Relaxed point defects in Ga2BeO4 (Pnma)

Each is one defect in a periodic cell, named by the atoms that it adds and removes. Nearby atoms may have rearranged, and its site needn't be the most stable one. Unless it was free, the lattice is the bulk crystal's, which may come from another functional.

One O vacancy (Be16Ga32O63), relaxed in HSE06:
111
Lattice="0 -5.6927 -9.0804 0 0 -18.1608 9.7515 5.6927 0" pbc="T T T"
Be 0.901 -4.27 -25.276
O 8.157 -0.132 -23.9
O 3.263 -2.721 -23.777
O 5.467 -1.464 -23.794
O 0.88 -4.27 -23.702
Be 3.976 -1.443 -23.029
Ga 7.048 -1.434 -22.685
O 6.457 0.126 -21.639
O 1.58 -2.976 -21.509
O 9.148 1.423 -21.499
O 3.98 -1.426 -21.443
Be 0.909 -4.27 -20.741
Ga 2.193 -1.428 -20.475
Ga 4.873 -0.005 -20.439
Ga 7.568 1.423 -20.435
O 0.605 -1.427 -19.376
O 8.161 -0.122 -19.361
O 5.788 1.423 -19.445
O 8.161 2.968 -19.361
O 0.89 -4.27 -19.164
O 3.284 -2.714 -19.245
O 5.486 -1.431 -19.229
O 3.319 -0.114 -19.217
Be 3.968 -1.423 -18.479
Ga 0.026 0.008 -18.171
Ga 9.743 0 -18.162
Ga 9.743 2.846 -18.162
Ga 7.074 -1.454 -18.135
Ga 2.814 1.423 -18.061
Be 6.07 1.423 -17.941
O 8.849 4.271 -17.163
O 6.437 0.139 -17.117
O 6.437 2.707 -17.117
O 1.576 -2.979 -16.968
O 3.968 -1.416 -16.906
O 1.585 0.119 -16.947
O 9.127 1.423 -16.943
Be 0.899 -4.27 -16.198
Ga 4.777 0.099 -15.977
Ga 4.777 2.747 -15.977
Ga 4.883 -2.826 -15.891
Ga 2.183 -1.438 -15.922
Ga 7.559 1.423 -15.796
Be 8.838 4.269 -15.585
O 5.791 1.423 -14.894
O 0.596 -1.431 -14.829
O 8.164 -0.13 -14.809
O 8.164 2.977 -14.809
O 3.288 -2.713 -14.703
O 5.467 -1.382 -14.714
O 3.263 -0.125 -14.697
O 0.893 -4.27 -14.62
Be 3.976 -1.404 -13.948
Ga 2.666 1.423 -13.659
Ga 0.002 -2.846 -13.605
Ga 7.048 -1.412 -13.605
Ga 9.744 5.688 -13.626
Be 5.781 1.423 -13.316
O 4.266 1.423 -12.571
O 8.848 4.27 -12.619
O 6.461 0.132 -12.547
O 6.461 2.715 -12.547
O 1.595 -2.974 -12.422
O 3.98 -1.421 -12.363
O 1.58 0.13 -12.428
O 9.154 1.423 -12.399
Be 0.937 -4.27 -11.634
Ga 4.873 -2.841 -11.359
Ga 2.193 -1.418 -11.395
Ga 4.874 0.002 -11.358
Ga 4.874 2.844 -11.358
Ga 7.558 1.423 -11.312
Be 8.838 4.271 -11.045
O 0.605 -1.419 -10.296
O 8.166 -0.129 -10.275
O 5.768 1.423 -10.349
O 8.166 2.976 -10.275
O 3.284 -0.132 -10.164
O 0.921 -4.27 -10.065
O 3.319 -2.733 -10.137
O 5.486 -1.415 -10.149
Be 3.968 -1.423 -9.399
Ga 0.026 -2.854 -9.09
Ga 7.074 -1.392 -9.055
Ga 2.679 1.423 -9.119
Be 5.774 1.423 -8.771
O 8.849 4.268 -8.083
O 6.459 0.131 -8.008
O 4.266 1.423 -8.021
O 6.459 2.715 -8.008
O 1.585 -2.966 -7.867
O 1.576 0.133 -7.888
O 9.148 1.423 -7.87
O 3.968 -1.431 -7.826
Ga 2.183 -1.408 -6.842
Ga 4.883 -0.02 -6.81
Ga 7.559 1.423 -6.776
Be 8.838 4.27 -6.504
O 5.768 1.423 -5.815
O 0.596 -1.416 -5.749
O 8.157 2.979 -5.739
O 3.288 -0.134 -5.622
Ga 2.685 1.423 -4.586
Ga 0.002 0 -4.524
Ga 9.744 2.851 -4.545
Be 5.78 1.423 -4.242
O 4.272 1.423 -3.483
O 6.457 2.721 -3.478
O 8.848 4.269 -3.538
O 1.595 0.128 -3.341
Be 8.838 4.268 -1.964
